Relaxed structures from a DFT study of O at the Σ9 (114)[1-10] symmetric tilt grain boundary in fcc Rh

They can include metastable forms and reference structures, such as a clean host or a free molecule. Learned potentials proposed many of the starting structures, and made any amorphous part.

A slab (ORh215), relaxed in r2SCAN with the first 32 atoms held:
216
Lattice="10.7498 0 0 5.3749 11.4019 0 0 0 37.09" pbc="T T F"
Rh 3.36 7.096 17.914
Rh 6.048 7.096 17.914
Rh 8.735 7.096 17.914
Rh 11.423 7.096 17.914
Rh 2.017 0.627 18.522
Rh 4.704 0.627 18.522
Rh 7.391 0.627 18.522
Rh 10.079 0.627 18.522
Rh 4.704 5.004 19.015
Rh 7.391 5.004 19.015
Rh 10.079 5.004 19.015
Rh 12.767 5.004 19.015
Rh 4.704 8.548 19.587
Rh 7.391 8.548 19.587
Rh 10.079 8.548 19.587
Rh 12.767 8.548 19.587
Rh 3.36 2.859 19.709
Rh 6.048 2.859 19.709
Rh 8.735 2.859 19.709
Rh 11.423 2.859 19.709
Rh 6.048 10.693 20.263
Rh 8.735 10.693 20.263
Rh 11.423 10.693 20.263
Rh 14.11 10.693 20.263
Rh 3.36 6.315 20.772
Rh 6.048 6.315 20.772
Rh 8.735 6.315 20.772
Rh 11.423 6.315 20.772
Rh 2.017 1.376 21.355
Rh 4.704 1.376 21.355
Rh 7.391 1.376 21.355
Rh 10.079 1.376 21.355
Rh 6.158 5.923 6.507
Rh 8.736 5.922 6.53
Rh 11.314 5.922 6.507
O 14.111 9.015 7.04
Rh 3.361 3.151 7.403
Rh 8.735 3.248 7.393
Rh 6.042 3.261 7.389
Rh 11.428 3.26 7.389
Rh 4.776 7.837 7.619
Rh 12.695 7.837 7.618
Rh 7.402 7.906 7.714
Rh 10.069 7.905 7.714
Rh 2.006 0.871 7.961
Rh 4.714 0.871 7.961
Rh 7.384 0.929 7.951
Rh 10.086 0.929 7.951
Rh 4.66 5.322 8.521
Rh 12.811 5.322 8.523
Rh 7.373 5.337 8.622
Rh 10.098 5.337 8.622
Rh 14.11 10.005 8.812
Rh 6.089 9.942 8.921
Rh 8.736 9.91 8.886
Rh 11.383 9.941 8.92
Rh 2.015 2.856 9.571
Rh 4.707 2.856 9.57
Rh 7.393 2.865 9.587
Rh 10.079 2.865 9.587
Rh 6.024 7.318 9.89
Rh 8.736 7.316 9.909
Rh 11.448 7.318 9.889
Rh 14.111 7.271 9.89
Rh 2.013 0.307 10.42
Rh 4.708 0.306 10.42
Rh 7.399 0.307 10.409
Rh 10.072 0.307 10.409
Rh 3.361 4.766 10.796
Rh 6.044 4.775 10.819
Rh 8.736 4.785 10.814
Rh 11.427 4.775 10.818
Rh 4.699 9.207 11.206
Rh 7.39 9.206 11.229
Rh 10.082 9.205 11.229
Rh 12.773 9.207 11.206
Rh 3.361 2.218 11.746
Rh 6.045 2.221 11.755
Rh 8.736 2.227 11.756
Rh 11.425 2.221 11.756
Rh 4.702 6.694 12.117
Rh 7.389 6.692 12.12
Rh 10.081 6.692 12.12
Rh 12.768 6.693 12.117
Rh 6.044 11.08 12.635
Rh 8.735 11.078 12.636
Rh 11.427 11.08 12.636
Rh 14.11 11.078 12.63
Rh 2.023 4.151 13.041
Rh 4.699 4.151 13.041
Rh 7.379 4.15 13.033
Rh 10.092 4.15 13.033
Rh 6.046 8.593 13.505
Rh 8.736 8.591 13.505
Rh 11.425 8.593 13.505
Rh 14.11 8.594 13.502
Rh 2.017 1.556 13.974
Rh 4.704 1.556 13.974
Rh 7.393 1.557 13.978
Rh 10.078 1.557 13.978
Rh 8.735 6.077 14.347
Rh 3.36 6.08 14.352
Rh 6.044 6.082 14.351
Rh 11.427 6.082 14.35
Rh 7.392 10.46 14.944
Rh 10.08 10.46 14.944
Rh 12.767 10.461 14.945
Rh 15.454 10.46 14.945
Rh 3.361 3.473 15.219
Rh 6.047 3.476 15.217
Rh 8.736 3.482 15.208
Rh 11.424 3.476 15.216
Rh 4.703 7.99 15.784
Rh 7.39 7.988 15.781
Rh 10.081 7.987 15.781
Rh 12.768 7.99 15.784
Rh 0.673 0.943 16.235
Rh 3.361 0.942 16.235
Rh 6.048 0.944 16.235
Rh 8.735 0.947 16.233
Rh 4.703 5.369 16.479
Rh 7.392 5.369 16.476
Rh 10.078 5.369 16.476
Rh 12.767 5.369 16.479
Rh 2.016 2.935 17.415
Rh 4.705 2.934 17.415
Rh 7.392 2.936 17.415
Rh 10.08 2.936 17.415
Rh 6.048 9.837 17.382
Rh 8.735 9.836 17.384
Rh 11.422 9.837 17.383
Rh 14.11 9.839 17.381
Rh 2.015 4.138 21.916
Rh 4.704 4.138 21.916
Rh 7.391 4.14 21.918
Rh 10.078 4.139 21.919
Rh 6.048 8.629 21.876
Rh 8.735 8.629 21.876
Rh 11.423 8.629 21.876
Rh 14.11 8.628 21.876
Rh 6.047 11.061 22.809
Rh 8.735 11.061 22.809
Rh 11.422 11.061 22.809
Rh 14.109 11.061 22.809
Rh 4.704 6.647 23.067
Rh 7.391 6.648 23.067
Rh 10.079 6.648 23.067
Rh 12.766 6.647 23.067
Rh 3.36 2.279 23.474
Rh 6.048 2.279 23.474
Rh 8.735 2.279 23.473
Rh 11.422 2.279 23.474
Rh 4.704 9.169 24.077
Rh 7.391 9.169 24.077
Rh 10.079 9.169 24.077
Rh 12.766 9.169 24.077
Rh 3.361 4.753 24.35
Rh 6.048 4.753 24.35
Rh 8.736 4.753 24.351
Rh 11.423 4.753 24.35
Rh 2.017 0.363 24.935
Rh 4.704 0.363 24.935
Rh 7.391 0.363 24.935
Rh 10.079 0.363 24.935
Rh 6.048 7.27 25.341
Rh 8.735 7.27 25.341
Rh 11.422 7.27 25.341
Rh 14.11 7.27 25.341
Rh 2.016 2.875 25.753
Rh 4.704 2.875 25.753
Rh 7.391 2.875 25.753
Rh 10.079 2.875 25.753
Rh 6.047 9.843 26.273
Rh 8.735 9.843 26.273
Rh 11.422 9.842 26.273
Rh 14.11 9.842 26.273
Rh 4.704 5.375 26.63
Rh 7.391 5.375 26.63
Rh 10.079 5.375 26.63
Rh 12.766 5.375 26.63
Rh 0.673 0.959 27.149
Rh 3.36 0.959 27.149
Rh 6.048 0.959 27.149
Rh 8.735 0.959 27.149
Rh 4.703 7.887 27.569
Rh 7.39 7.888 27.569
Rh 10.078 7.887 27.569
Rh 12.765 7.887 27.569
Rh 3.36 3.464 27.985
Rh 6.047 3.464 27.985
Rh 8.735 3.464 27.985
Rh 11.422 3.464 27.985
Rh 7.392 10.46 28.475
Rh 10.079 10.46 28.475
Rh 12.767 10.46 28.475
Rh 15.454 10.46 28.475
Rh 3.36 6.038 28.926
Rh 6.048 6.037 28.926
Rh 8.735 6.037 28.926
Rh 11.423 6.037 28.926
Rh 2.017 1.623 29.428
Rh 4.705 1.623 29.428
Rh 7.392 1.623 29.428
Rh 10.079 1.623 29.428
Rh 6.048 8.568 29.725
Rh 8.736 8.568 29.725
Rh 11.423 8.568 29.725
Rh 14.11 8.568 29.725
Rh 2.017 4.142 30.103
Rh 4.704 4.142 30.103
Rh 7.391 4.142 30.103
Rh 10.079 4.142 30.103
Rh 6.048 11.107 30.59
Rh 8.735 11.107 30.59
Rh 11.423 11.107 30.59
Rh 14.11 11.107 30.59
